Relaxed structures from a DFT study of these cases:
- the reaction Ga* + 3 F* → Ga vacancy + GaF3(g) at a top Ga atom (originally bonded to 3 F and 2 O) on fluorinated β-Ga2O3(010), with 11.6 F per nm²
- the reaction Ga* + 3 F* + 3 C2H6(g) → Ga vacancy + Ga(C2H5)3(g) + 3 HF(g) at a top Ga atom (originally bonded to 3 F and 2 O) on fluorinated β-Ga2O3(010), with 11.6 F per nm²
- the vacancy left by removing a top Ga atom (originally bonded to 3 F and 2 O) and 3 F on fluorinated β-Ga2O3(010), with 11.6 F per nm²
- gaseous Ga(C2H5)3
- the reaction Ga* + 3 F* + 3 Zn(C2H5)2(g) → Ga vacancy + Ga(C2H5)3(g) + 3 ZnF(C2H5)(g) at a top Ga atom (originally bonded to 3 F and 2 O) on fluorinated β-Ga2O3(010), with 11.6 F per nm²
- a top Ga atom (originally bonded to 3 F and 2 O) carrying 2 C2H5 (the surface has 2 F fewer) on fluorinated β-Ga2O3(010), with 11.6 F per nm²

They can include metastable forms and reference structures, such as a clean host or a free molecule. Learned potentials proposed many of the starting structures, and made any amorphous part.

A molecule (6 C, 1 Ga and 15 H atoms), relaxed in r2SCAN+rVV10:
22
pbc="F F F"
Ga -0.205 0.447 0.042
C -0.076 1.29 1.82
C -0.375 0.359 2.994
H -0.744 2.159 1.835
H 0.932 1.712 1.91
H 0.295 -0.504 3.002
H -1.393 -0.035 2.944
H -0.27 0.86 3.96
C -0.486 -1.501 -0.102
C 0.875 -2.208 -0.193
H -1.04 -1.872 0.764
H -1.083 -1.734 -0.988
H 1.487 -2.024 0.694
H 1.452 -1.87 -1.057
H 0.767 -3.292 -0.286
C 0.081 1.51 -1.595
C -0.143 0.754 -2.904
H 1.102 1.908 -1.55
H -0.565 2.393 -1.542
H -1.166 0.382 -2.982
H 0.515 -0.114 -2.984
H 0.041 1.38 -3.782

A molecule (12 C, 2 Ga and 30 H atoms), relaxed in r2SCAN+rVV10:
44
pbc="F F F"
Ga -1.12 0.476 -0.481
C -2.049 1.426 0.979
C -2.126 2.936 0.752
H -1.566 1.205 1.933
H -3.059 1.007 1.054
H -2.629 3.177 -0.188
H -1.132 3.388 0.702
H -2.669 3.447 1.552
C -1 1.283 -2.276
C -0.32 0.431 -3.345
H -0.496 2.249 -2.175
H -2.025 1.524 -2.581
H -0.825 -0.53 -3.476
H 0.718 0.209 -3.083
H -0.307 0.924 -4.321
C -1.232 -1.562 -0.562
C -2.722 -1.655 -0.956
H -1.086 -2.194 0.318
H -0.615 -1.971 -1.363
H -3.376 -1.308 -0.153
H -3.003 -2.687 -1.183
H -2.948 -1.059 -1.845
Ga 0.877 -0.86 0.782
C 1.35 1.003 0.084
C 2.721 1.134 0.783
H 0.748 1.872 0.365
H 1.5 1.04 -0.996
H 2.627 1.152 1.87
H 3.222 2.06 0.487
H 3.39 0.31 0.523
C 0.182 -1.018 2.629
C 0.662 0.059 3.604
H 0.447 -2.011 3.007
H -0.91 -1.001 2.57
H 1.739 -0.002 3.775
H 0.179 -0.031 4.581
H 0.452 1.065 3.233
C 1.984 -2.255 -0.064
C 2.445 -1.968 -1.491
H 2.851 -2.405 0.59
H 1.426 -3.196 -0.022
H 3.013 -1.036 -1.554
H 3.085 -2.762 -1.886
H 1.598 -1.869 -2.174

A molecule (12 C, 2 Ga and 30 H atoms), relaxed in r2SCAN+rVV10:
44
pbc="F F F"
Ga -0.851 -1.023 0.404
C -2.672 -1.441 -0.226
C -2.754 -2.681 -1.115
H -3.294 -1.583 0.666
H -3.087 -0.569 -0.739
H -2.351 -3.564 -0.614
H -2.186 -2.551 -2.04
H -3.783 -2.914 -1.402
C 0.44 -2.41 0.966
C 0.566 -2.53 2.487
H 0.122 -3.366 0.54
H 1.417 -2.189 0.528
H -0.394 -2.761 2.957
H 1.264 -3.32 2.78
H 0.927 -1.601 2.936
C -0.87 0.71 1.545
C -2.175 1.491 1.412
H -0.037 1.396 1.744
H -0.873 0.112 2.47
H -2.205 2.07 0.488
H -2.314 2.191 2.241
H -3.038 0.825 1.399
Ga 0.659 0.974 -0.365
C 0.141 2.808 -0.884
C 0.316 3.853 0.218
H -0.883 2.817 -1.268
H 0.777 3.073 -1.737
H 1.336 3.854 0.611
H -0.353 3.666 1.061
H 0.107 4.866 -0.138
C -0.026 -0.333 -1.82
C 1.057 -0.07 -2.888
H -0.992 0.024 -2.184
H -0.109 -1.422 -1.731
H 1.211 0.997 -3.064
H 0.77 -0.513 -3.845
H 2.018 -0.498 -2.602
C 2.377 0.618 0.56
C 3.492 -0.016 -0.271
H 2.165 -0.013 1.429
H 2.718 1.577 0.965
H 3.75 0.595 -1.14
H 3.207 -1.002 -0.645
H 4.409 -0.148 0.312
